Relaxed structures from a DFT study of interstitial O near the interface of amorphous Al2O3 on amorphous InGaZn4O7

They can include metastable forms and reference structures, such as a clean host or a free molecule. Learned potentials proposed many of the starting structures, and made any amorphous part.

A periodic cell (Al52Ga11In11O156Zn44, charge +2), relaxed in HSE06:
274
Lattice="11 0 0 0 11 0 0 0 25.5228" pbc="T T T"
Al 3.608 1.333 0.007
Zn 3.568 4.348 0.043
Zn 0.537 1.336 0.057
O 5.497 3.854 0.136
Zn 2.405 6.852 0.141
O 8.569 7.772 0.22
Al 10.678 4.625 0.303
Ga 6.662 0.527 0.44
Zn 10.562 7.922 0.44
Zn 5.103 8.669 0.373
In 7.562 5.867 0.623
O 7.009 9.756 0.6
O 3.205 8.791 0.737
Zn 8.621 2.38 1.332
O 3.006 5.613 1.42
O 6.039 7.245 1.471
O 3.947 1.836 1.669
O 10.425 1.594 1.753
O 7.753 4.058 1.989
O 6.865 1.408 2.056
O 10.823 4.532 2.099
O 0.81 7.654 2.144
In 7.753 8.499 2.137
In 5.697 3.22 2.202
Zn 4.468 6.53 2.375
Zn 1.333 5.788 2.495
Zn 2.383 8.864 2.545
Zn 10.722 10.91 2.631
O 8.701 6.689 2.715
O 9.534 9.421 2.946
Ga 3.021 0.953 3.002
Zn 0.362 2.857 3.009
O 1.645 10.649 3.015
O 4.881 4.874 3.284
Zn 10.424 7.683 3.55
Zn 6.09 0.572 3.613
O 3.809 7.901 3.637
O 2.12 2.428 3.743
In 8.873 4.825 3.652
O 7.004 9.706 3.723
O 4.286 10.857 3.774
O 5.237 2.413 4.232
O 1.918 5.494 4.406
Zn 5.332 8.864 4.45
In 3.384 3.878 4.519
Ga 8.734 10.097 4.572
O 10.289 0.224 4.713
O 10.316 3.443 4.683
Zn 5.857 5.617 4.819
O 0.858 8.336 4.933
Zn 1.062 10.292 5.014
O 7.445 4.504 5.122
Zn 2.603 7.327 5.083
O 9.796 6.285 5.17
O 7.526 0.525 5.325
O 6.463 7.265 5.531
Zn 4.203 0.321 5.669
Zn 10.119 1.817 5.758
In 0.412 4.919 5.768
O 8.98 8.822 5.859
In 6.142 3.089 6.024
O 4.563 4.621 6.042
Ga 8.218 7.105 5.968
O 2.348 0.161 6.173
O 8.017 1.572 6.15
O 5.17 9.665 6.193
O 1.768 3.593 6.702
In 10.768 7.998 6.724
O 3.268 7.743 6.858
O 5.21 1.396 6.956
Zn 1.669 1.644 7.107
Zn 6.455 10.716 7.205
Zn 5.322 8.072 7.311
O 7.969 1.081 7.482
O 0.599 6.184 7.466
Zn 2.702 9.569 7.506
O 10.752 1.613 7.601
O 0.734 9.492 7.641
O 8.803 7.022 7.771
O 6.431 3.896 7.976
Zn 4.782 4.987 7.952
Zn 2.411 6.761 8.259
Ga 2.023 3.86 8.541
O 5.669 6.611 8.53
Zn 4.234 1.17 8.631
O 6.625 9.399 8.59
Zn 10.996 10.889 8.69
Zn 7.388 5.609 8.799
O 2.565 2.127 8.905
Zn 7.045 2.364 8.889
Zn 10.018 2.859 8.873
O 3.817 10.296 8.921
Zn 10.289 5.753 9.007
O 3.216 5.103 9.096
O 8.854 4.427 9.27
In 8.359 8.524 9.287
O 0.495 4.054 9.524
O 9.482 10.19 9.736
O 5.706 1.394 9.944
O 2.353 7.734 9.86
O 8.624 2.065 10.111
Zn 5.682 10.207 10.209
O 1.161 0.022 10.28
O 10.438 7.161 10.302
O 7.559 7.017 10.444
Zn 5.56 7.229 10.4
In 2.839 9.61 10.7
Ga 8.57 0.401 10.909
In 2.165 1.702 11.037
Ga 1.09 7.285 11.084
Ga 8.429 3.69 11.165
O 4.746 8.789 11.237
O 6.605 3.901 11.293
Zn 3.483 5.111 11.272
Ga 5.407 2.467 11.415
O 7.19 10.389 11.416
O 3.71 3.183 11.463
Zn 0.449 4.424 11.513
Zn 10.804 10.024 11.461
O 3.537 0.307 11.796
O 9.61 4.939 11.849
Zn 8.979 6.959 11.799
O 4.962 6.133 11.964
O 1.215 8.841 12.048
O 1.732 5.802 12.066
O 9.799 0.46 12.238
O 0.731 2.657 12.191
O 9.426 8.678 12.655
Zn 6.474 5.289 12.796
O 8.441 2.645 12.891
Zn 4.742 7.843 13.003
O 5.648 1.63 13.127
Zn 7.766 9.586 13.085
Ga 10.186 2.018 13.196
Al 4.145 0.525 13.415
O 8.003 6.247 13.62
Zn 0.033 8.587 13.721
Zn 9.665 5.303 13.84
O 3.015 7.548 13.896
Ga 7.111 2.415 14.143
Zn 4.312 3.261 14.124
Al 2.023 6.087 14.072
O 6.355 8.339 14.114
O 3.202 1.664 14.246
Zn 1.582 2.677 14.197
O 2.723 4.433 14.239
O 0.226 6.671 14.237
O 6.184 4.065 14.343
O 4.239 9.99 14.343
O 10.501 3.723 14.404
O 0.205 1.258 14.463
O 7.208 10.663 14.628
O 1.247 9.64 14.853
Al 7.566 7.322 14.995
Al 2.865 8.934 14.962
Al 5.794 9.775 15.275
Al 0.366 0.001 15.591
O 7.808 1.897 15.779
O 9.053 7.82 15.846
Al 8.13 0.189 16.003
O 4.338 5.69 16.017
O 1.816 6.015 15.995
O 9.71 10.418 15.969
Al 10.751 3.77 16.125
Al 5.891 4.78 16.075
Al 0.18 6.717 16.07
O 4.587 3.242 16.172
Al 2.954 4.446 16.165
O 6.801 6.379 16.236
O 1.488 3.261 16.269
O 5.325 0.165 16.569
O 10.096 5.417 16.58
O 3.188 8.421 16.602
O 6.388 8.909 16.707
O 7.391 4.16 16.986
Al 9.725 8.963 16.981
O 0.9 0.542 17.09
Al 4.836 1.783 17.134
O 0.329 8.197 17.075
O 9.843 2.876 17.262
Al 3.511 6.501 17.417
Al 7.955 2.539 17.546
Al 8.547 5.365 17.549
Al 1.608 2.005 17.552
O 7.733 0.033 17.742
Al 6.419 7.464 17.803
Al 1.921 8.659 17.837
O 3.065 4.736 17.94
O 3.278 1.542 17.953
Al 6.084 10.252 17.987
O 6.161 2.347 18.221
O 5.019 6.568 18.444
O 7.78 6.604 18.565
O 2.411 7.2 18.626
O 9.472 9.44 18.675
O 2.212 10.038 18.849
O 1.086 2.953 18.938
O 8.781 1.911 19.11
Al 10.189 3.082 19.114
O 9.167 4.585 19.104
O 5.982 8.827 19.081
Al 8.936 0.15 19.248
O 5.08 0.136 19.326
Al 3.32 0.344 19.256
Al 2.501 4.191 19.487
Al 5.732 3.113 19.73
O 3.933 3.121 20.116
O 6.444 4.706 20.063
O 1.134 5.301 20.069
Al 8.174 5.637 20.149
Al 5.185 5.945 20.087
Al 9.995 8.517 20.069
O 0.721 8.418 20.157
O 10.667 0.256 20.268
Al 2.016 6.965 20.328
Al 1.173 10.151 20.421
O 9.322 7.01 20.469
O 3.566 5.593 20.646
Al 5.037 8.654 20.566
O 7.748 10.815 20.563
O 2.434 0.433 20.794
Al 6.097 0.353 20.851
O 10.526 3.038 20.957
O 3.307 8.347 20.966
O 5.895 2.075 21.154
O 5.843 7.172 21.205
Al 0.562 4.375 21.417
Al 10.741 1.432 21.666
O 9.504 9.195 21.654
O 5.296 9.996 21.66
Al 4.253 2.638 21.848
O 8.353 5.566 22.021
O 2.169 3.784 22.063
O 1.824 6.644 22.133
Al 9.008 7.313 22.185
Al 8.396 10.498 22.229
O 0.941 10.083 22.366
O 9.231 1.135 22.519
Al 3.277 5.355 22.501
Al 2.342 0.326 22.578
Al 2.962 8.094 22.72
O 3.946 1.163 22.784
O 4.698 4.093 22.818
O 6.831 0.337 22.999
O 1.051 1.618 22.958
O 10.781 4.843 22.956
O 7.628 7.922 23.042
Al 5.959 7.239 23.088
O 4.191 6.858 23.179
Al 8.954 4.602 23.319
O 10.408 7.509 23.28
O 7.55 3.407 23.389
Al 10.602 9.322 23.367
Al 5.064 10.576 23.373
Al 7.888 1.687 23.508
O 3.257 9.857 23.48
Al 0.781 6.383 23.622
Al 1.631 3.285 23.761
O 8.952 9.957 23.901
Al 6.032 4.229 23.983
O 2.296 5.127 24.106
O 5.766 8.887 24.102
O 6.49 5.895 24.24
O 1.898 7.904 24.174
Al 7.705 8.893 24.565
O 2.972 2.726 24.767
Al 2.109 9.567 24.989
O 5.047 0.409 25.073
O 0.372 3.197 25.079
O 9.07 4.787 25.099
O 0.284 9.566 25.087
O 8.027 1.503 25.234
O 0.373 6.179 25.419
O 2.169 0.303 25.516

A periodic cell (Al104Ga22In22O311Zn88, charge +2), relaxed in HSE06:
547
Lattice="11 11 0 -11 11 0 0 0 25.5228" pbc="T T T"
Zn 3.551 4.374 0.017
O 2.176 11.303 0.008
Al 3.619 12.328 0.043
Zn 0.545 1.341 0.119
Zn 0.552 12.331 0.118
O -5.516 14.85 0.127
Zn 3.587 15.339 0.067
O -2.438 7.78 0.194
O 5.519 14.86 0.168
Zn 2.389 17.853 0.159
O -2.42 18.766 0.191
Al -0.322 4.598 0.311
Zn 2.298 6.923 0.275
Al -0.306 15.611 0.311
Zn -0.467 7.911 0.408
Zn 5.091 8.639 0.358
Zn -5.905 8.655 0.365
Ga -4.347 11.521 0.434
Ga 6.65 11.499 0.492
Zn -0.442 18.912 0.466
O 7.008 9.73 0.576
O -3.997 9.752 0.585
In -3.413 16.844 0.643
In -3.421 5.862 0.661
O -7.803 8.792 0.733
O 3.196 8.813 0.755
O 2.996 5.602 1.419
O 6.012 7.206 1.415
Zn -2.363 13.323 1.36
Zn 8.608 13.337 1.371
O 3.01 16.612 1.421
O -4.975 7.248 1.46
O -7.06 12.837 1.653
O 3.964 12.85 1.701
O -0.588 1.569 1.765
O -0.546 12.571 1.807
O -3.235 4.025 2.044
O -3.237 14.984 1.985
O -0.166 4.495 2.098
O 0.829 7.614 2.089
In 7.74 8.447 2.117
In -3.253 8.502 2.126
O -4.15 12.386 2.052
O 6.882 12.373 2.097
O -0.141 15.507 2.104
In -5.307 14.211 2.197
O 0.807 18.634 2.161
In 5.73 14.201 2.26
Zn 4.466 6.519 2.369
Zn 4.467 17.531 2.382
Zn 1.334 5.722 2.524
Zn 1.355 16.775 2.523
O -2.341 6.65 2.612
Zn -8.623 8.873 2.55
Zn 2.338 8.869 2.571
O -2.356 17.583 2.594
Zn -0.242 10.896 2.73
Zn 10.668 10.902 2.693
O -1.458 9.396 2.944
O -9.372 10.654 2.981
Ga -8.001 11.957 2.981
Zn 0.422 13.854 3.039
O -1.48 20.365 2.958
Zn 0.281 2.793 3.121
O 1.694 10.667 3.072
Ga 3.071 11.949 3.054
O -6.105 15.87 3.284
O 4.874 15.88 3.305
Zn -0.542 7.674 3.526
In -2.078 4.841 3.639
O -7.205 7.909 3.629
O 3.78 7.909 3.604
Zn -4.92 11.554 3.608
In -2.115 15.788 3.629
Zn -0.545 18.702 3.599
O 2.113 2.425 3.739
O 6.965 9.56 3.663
O -4.01 9.702 3.707
O -6.732 10.863 3.753
O 2.193 13.444 3.791
O 4.424 11.007 3.852
Zn 6.332 11.676 3.856
O -5.781 13.4 4.239
Zn 5.209 9.033 4.334
O 1.928 5.464 4.407
O 5.559 13.547 4.355
O 1.945 16.492 4.425
In 3.385 3.864 4.532
Zn -5.684 8.876 4.486
Ga -2.29 10.025 4.591
Ga 8.667 10.067 4.574
In 3.438 14.878 4.614
O -0.81 3.413 4.674
O 10.284 11.223 4.717
O -0.654 14.421 4.691
Zn -5.239 5.699 4.849
O -0.726 11.163 4.762
Zn -5.113 16.622 4.808
O 0.904 8.347 4.866
Zn -9.963 10.353 4.998
O 0.883 19.37 4.955
O -1.064 6.315 5.053
Zn 2.603 7.295 5.071
O -3.543 15.458 5.091
O -1.195 17.266 5.093
Zn 2.609 18.341 5.09
Zn 1.055 10.271 5.181
O -3.426 5.015 5.294
O 7.677 11.448 5.349
O -3.485 11.492 5.333
O 6.514 7.204 5.616
O -4.65 7.371 5.553
Zn -6.819 11.41 5.631
In 0.379 4.829 5.731
O -2.091 8.667 5.785
Zn 4.289 11.412 5.758
Zn -0.892 12.796 5.752
In 0.423 15.93 5.764
Zn -1.556 1.569 5.923
Ga -2.869 6.862 5.91
O -1.962 19.783 5.855
O 4.574 4.636 6.033
In -4.858 14.103 6.024
Ga -2.73 18.083 5.987
O -2.991 12.559 6.133
O 4.632 15.622 6.083
O -5.929 9.73 6.213
O 5.155 9.669 6.156
O -8.656 11.166 6.168
O 2.422 11.216 6.196
In 6.459 14.193 6.186
In -0.276 7.923 6.609
O 1.783 3.565 6.659
O 1.792 14.614 6.707
O 3.274 7.725 6.834
In -0.181 19.057 6.759
Zn 6.669 10.759 6.901
O 3.27 18.723 6.862
Zn 1.511 1.643 6.996
O -5.803 12.436 6.961
O 5.4 12.41 7.021
Zn 1.677 12.663 7.127
O 8.209 13.455 7.147
Zn 5.368 8.068 7.203
Zn -4.592 10.746 7.201
Zn -5.663 8.091 7.28
O 0.589 6.158 7.406
O 0.706 9.525 7.417
Zn -8.201 9.599 7.463
Zn 2.744 9.552 7.47
O -3.041 12.103 7.476
O 0.587 17.194 7.459
O -0.293 1.463 7.607
O -0.241 12.606 7.588
O -2.218 6.932 7.716
O -2.166 18.01 7.796
O 0.851 20.413 7.787
Zn 4.772 5.029 7.939
O -4.57 14.938 7.974
Zn 4.69 16.076 7.972
Zn 2.38 6.731 8.209
O 6.247 14.989 8.191
Zn 2.373 17.832 8.293
O 6.754 9.592 8.437
Ga 1.973 3.827 8.511
O 5.671 6.663 8.513
Ga 2.021 14.87 8.55
Zn -1.28 2.864 8.554
O -5.391 6.689 8.562
O -4.349 9.432 8.569
Zn -0.001 10.831 8.619
Zn -6.81 12.197 8.62
Zn 4.289 12.175 8.6
Zn 0.083 21.892 8.726
Zn 7.031 13.341 8.809
Zn -3.605 16.633 8.776
Zn -3.716 5.585 8.889
Zn -0.75 5.728 8.947
O -7.146 10.309 8.948
O 3.827 10.303 8.903
O -8.482 13.111 8.91
O 2.61 13.143 8.897
Zn -3.978 13.388 8.877
Zn -0.995 13.846 8.859
Zn -0.717 16.758 9.002
O 3.186 5.078 9.067
O 3.148 16.145 9.143
In -2.637 8.469 9.188
O -2.204 4.469 9.344
In 8.334 8.573 9.26
O -2.152 15.426 9.271
O 0.41 4.046 9.415
O 0.482 15.022 9.52
O -1.519 10.151 9.687
O 9.539 10.166 9.737
O 2.32 7.754 9.789
O -5.314 12.42 9.925
O 2.43 18.709 9.946
O 5.723 12.377 9.954
Zn 5.705 10.218 10.087
O 8.581 13.048 10.098
O -2.387 13.057 10.088
O -0.579 7.164 10.241
Zn -5.312 10.22 10.186
O 1.166 11.003 10.205
O -0.508 18.113 10.34
O -3.463 7.057 10.447
Zn 5.563 7.232 10.383
Zn -5.472 7.278 10.414
O -9.815 10.994 10.35
O -3.429 18.046 10.417
In -8.15 9.623 10.719
In 2.85 9.603 10.669
Ga -2.42 11.379 10.859
Ga 8.575 11.386 10.858
Ga 1.075 7.272 11.023
In -8.837 12.71 11.028
In 2.165 12.692 10.998
Ga -2.563 3.686 11.123
Ga 1.128 18.274 11.13
Zn 3.471 5.108 11.236
O 4.763 8.806 11.193
Ga -2.573 14.678 11.15
O -6.238 8.833 11.284
O 7.229 10.288 11.319
O -4.394 14.89 11.303
O 6.615 14.904 11.345
Zn 3.495 16.11 11.261
Zn 0.415 4.404 11.386
Zn -0.193 9.999 11.391
O -3.827 10.446 11.423
Ga -5.599 13.456 11.416
Ga 5.425 13.478 11.394
O -7.287 14.191 11.489
O 3.717 14.174 11.476
Zn 0.447 15.423 11.5
Zn -0.204 20.999 11.477
O -1.387 4.947 11.847
Zn -2.017 6.954 11.761
O -7.452 11.334 11.809
O 3.487 11.291 11.806
O -1.395 15.92 11.848
Zn -2.003 17.958 11.77
O 4.957 6.134 11.936
O 1.711 5.789 12.012
O -6.039 6.141 11.973
O 1.211 8.822 12.003
O 1.742 16.775 12.105
O 1.218 19.831 12.09
O 0.721 2.67 12.168
O 9.757 11.431 12.24
O -1.164 11.458 12.167
O 0.749 13.65 12.179
O -1.581 8.677 12.63
O -1.572 19.653 12.677
Zn -4.515 5.296 12.792
Zn -4.531 16.291 12.781
O -2.539 2.659 12.897
O -2.55 13.623 12.884
Zn -6.257 7.84 13.014
Zn 4.741 7.853 12.966
Zn 7.769 9.588 13.047
Zn -3.247 9.581 13.054
O -5.358 12.639 13.143
O 5.651 12.617 13.115
Ga -0.811 1.997 13.16
Ga -0.803 12.998 13.158
Al -6.865 11.534 13.431
Al 4.137 11.524 13.403
O -2.988 6.243 13.624
O -2.999 17.239 13.609
Zn 0.036 8.587 13.674
Zn 0.034 19.576 13.74
Zn -1.326 5.28 13.806
Zn -1.333 16.298 13.829
O 3.013 7.542 13.867
O 3.022 18.538 13.913
Al 2.009 6.085 14.038
O -4.638 8.335 14.118
O 6.345 8.329 14.097
Ga -3.883 13.418 14.134
Ga 7.12 13.416 14.123
Zn -6.691 14.262 14.105
Zn 4.322 14.251 14.1
Al 2.034 17.071 14.069
Zn 1.569 2.697 14.169
O 2.724 4.441 14.223
O 0.224 6.679 14.215
Zn 1.588 13.671 14.178
O 4.238 9.983 14.328
O -7.809 12.669 14.27
O 3.209 12.656 14.263
O -4.811 15.069 14.336
O 6.188 15.06 14.345
O 2.735 15.42 14.252
O 0.237 17.657 14.256
O 0.214 1.245 14.429
O -0.468 3.727 14.406
O -6.763 9.992 14.355
O 0.198 12.253 14.447
O -0.486 14.722 14.394
O 7.213 10.643 14.612
O -3.782 10.653 14.622
O 1.246 9.632 14.824
Al 2.864 8.923 14.94
O 1.25 20.634 14.876
Al -3.42 7.316 14.989
Al -8.133 8.929 14.971
Al -3.439 18.317 14.977
Al -5.198 9.77 15.268
Al 5.793 9.762 15.257
Al -10.63 11.009 15.582
Al 0.373 10.992 15.568
O -1.936 7.821 15.845
O -3.192 12.895 15.775
O 7.804 12.885 15.771
O -1.967 18.824 15.845
O 4.337 5.693 16.01
O 1.806 6.015 15.974
Al 0.171 6.728 16.046
O -1.284 10.421 15.966
O 9.716 10.417 15.963
Al -2.866 11.187 15.995
Al 8.129 11.177 15.989
O 4.353 16.682 16.021
O 1.841 17.005 16.011
Al -0.238 3.788 16.123
Al 2.948 4.456 16.148
Al -0.242 14.758 16.114
Al -5.11 15.777 16.064
Al 5.902 15.774 16.066
Al 0.207 17.696 16.08
O -4.181 6.375 16.239
O -6.405 14.247 16.166
O 4.59 14.234 16.167
Al 2.975 15.424 16.164
O -4.2 17.374 16.225
O 1.496 3.267 16.264
O 1.493 14.251 16.266
O -0.902 5.428 16.584
O -7.81 8.41 16.611
O 3.186 8.418 16.584
O -5.665 11.166 16.564
O 5.329 11.158 16.558
O -0.892 16.408 16.583
O -4.619 8.904 16.708
O 6.37 8.898 16.697
O -3.605 4.155 16.981
Al -1.266 8.967 16.977
O -3.603 15.157 16.979
Al -1.272 19.957 16.97
O 0.337 8.202 17.064
O 0.922 11.527 17.066
O -10.107 11.559 17.084
Al -6.16 12.785 17.122
Al 4.842 12.775 17.122
O 0.327 19.18 17.078
O -1.152 2.886 17.251
O -1.15 13.867 17.256
Al 3.516 6.498 17.413
Al 3.507 17.49 17.409
Al 1.617 2.013 17.542
Al -2.456 5.369 17.543
Al 1.617 12.992 17.54
Al -3.039 13.537 17.538
Al 7.963 13.536 17.528
Al -2.445 16.36 17.543
O -3.26 11.024 17.736
O 7.734 11.01 17.729
Al -4.582 7.46 17.802
Al 6.422 7.454 17.791
Al 1.928 8.66 17.823
Al 1.918 19.643 17.841
O 3.059 4.74 17.93
O -7.717 12.536 17.944
O 3.287 12.535 17.949
O 3.078 15.719 17.942
Al -4.913 10.248 17.982
Al 6.082 10.241 17.977
O -4.833 13.342 18.213
O 6.167 13.337 18.211
O -5.984 6.57 18.445
O 5.026 6.557 18.436
O -3.222 6.599 18.57
O 2.422 7.207 18.622
O -3.216 17.595 18.557
O 2.407 18.182 18.626
O -1.522 9.433 18.672
O -1.518 20.433 18.667
O -8.793 10.033 18.839
O 2.22 10.034 18.844
O 1.091 2.955 18.931
O 1.092 13.935 18.931
Al -0.808 3.079 19.1
O -1.836 4.58 19.098
O -5.009 8.824 19.082
O 5.983 8.817 19.075
O -2.214 12.906 19.103
O 8.789 12.899 19.087
Al -0.802 14.073 19.11
O -1.828 15.577 19.099
Al -2.059 11.144 19.243
Al 8.937 11.139 19.235
Al -7.68 11.335 19.244
O -5.919 11.13 19.32
O 5.088 11.13 19.323
Al 3.329 11.339 19.253
Al 2.505 4.196 19.484
Al 2.508 15.174 19.486
Al -5.264 14.106 19.723
Al 5.737 14.102 19.721
O -4.554 4.695 20.055
O 1.134 5.306 20.063
Al -2.824 5.629 20.149
Al -5.813 5.935 20.083
Al 5.19 5.938 20.081
Al -1 8.507 20.065
O -7.061 14.118 20.103
O 3.94 14.107 20.118
O -4.55 15.698 20.056
O 1.141 16.281 20.071
Al -2.821 16.629 20.144
Al -0.999 19.509 20.062
O 0.726 8.414 20.151
O 0.727 19.409 20.152
Al 2.023 6.967 20.325
O -0.327 11.252 20.259
O 10.668 11.25 20.265
Al 2.025 17.947 20.33
Al -9.827 10.145 20.419
Al 1.179 10.146 20.416
O -1.671 6.999 20.469
O -1.676 18.004 20.459
O 3.568 5.586 20.634
Al -5.954 8.642 20.565
Al 5.043 8.647 20.565
O -3.248 10.811 20.556
O 7.754 10.81 20.555
O 3.572 16.578 20.648
Al -4.901 11.347 20.845
O -8.559 11.418 20.785
O 2.441 11.427 20.788
O -0.478 3.034 20.94
Al 6.104 11.346 20.855
O -7.685 8.331 20.962
O 3.314 8.339 20.971
O -0.462 14.027 20.952
O -5.104 13.068 21.145
O 5.908 13.07 21.146
O -5.15 7.159 21.2
O 5.852 7.162 21.195
Al 0.56 4.37 21.406
Al 0.573 15.361 21.427
O -1.489 9.19 21.647
O -1.492 20.188 21.644
Al -0.265 1.432 21.659
O -5.699 9.988 21.653
O 5.296 9.989 21.656
Al -0.247 12.422 21.666
Al -6.75 13.633 21.838
Al 4.273 13.632 21.852
O 2.173 3.773 22.035
O -2.643 5.555 22.023
O -2.636 16.556 22.015
O 1.832 6.644 22.129
O 2.181 14.773 22.07
O 1.832 17.629 22.132
Al -1.981 7.3 22.187
Al -2.599 10.492 22.222
Al 8.404 10.494 22.223
Al -1.988 18.307 22.178
O -10.056 10.073 22.363
O 0.942 10.084 22.355
Al 3.277 5.342 22.494
O -1.761 12.127 22.514
O 9.228 12.135 22.519
Al 3.285 16.34 22.51
Al -8.66 11.321 22.573
Al 2.352 11.321 22.574
Al -8.029 8.08 22.719
Al 2.975 8.074 22.732
O -7.052 12.154 22.77
O 3.959 12.152 22.775
O -6.297 15.084 22.807
O 4.713 15.082 22.831
O 1.055 1.618 22.926
O -0.22 4.827 22.948
O -3.368 7.921 23.025
O 7.631 7.924 23.027
O -4.163 11.331 22.993
O 6.833 11.327 22.988
O 1.066 12.614 22.951
O -0.215 15.83 22.959
Al -5.031 7.222 23.088
Al 5.969 7.222 23.084
O -6.799 6.844 23.174
O 4.204 6.832 23.164
Al -2.047 4.592 23.33
O -0.575 7.5 23.273
Al -2.047 15.599 23.326
O -0.584 18.498 23.264
Al -0.391 9.315 23.357
Al -5.936 10.567 23.366
Al 5.07 10.567 23.378
O -3.444 14.393 23.39
O 7.553 14.392 23.399
Al -0.392 20.309 23.37
O -7.739 9.846 23.47
O 3.253 9.853 23.48
Al -3.099 12.675 23.515
Al 7.888 12.669 23.53
Al 0.805 6.364 23.63
Al 0.787 17.372 23.625
Al 1.624 3.276 23.746
Al 1.651 14.269 23.774
O -2.043 9.95 23.89
O 8.96 9.952 23.89
Al -4.966 15.22 23.983
Al 6.043 15.222 24.009
O 2.277 5.104 24.08
O -5.234 8.878 24.092
O 5.755 8.874 24.085
O 2.303 16.111 24.112
O -4.492 5.89 24.245
O 1.922 7.881 24.194
O -4.478 16.878 24.223
O 1.909 18.891 24.17
Al -3.3 8.892 24.552
Al 7.71 8.888 24.558
O -8.023 13.731 24.745
O 2.998 13.717 24.778
Al -8.892 9.561 24.982
Al 2.116 9.567 24.99
O 0.368 3.177 25.066
O -1.934 4.771 25.111
O 0.293 9.555 25.071
O -5.955 11.41 25.057
O 5.047 11.402 25.084
O 0.391 14.179 25.092
O -1.913 15.767 25.102
O 0.289 20.541 25.085
O -2.959 12.481 25.239
O 8.002 12.485 25.253
O 0.355 6.158 25.408
O 0.375 17.171 25.419
O -8.832 11.306 25.482
Al -7.393 12.339 25.513
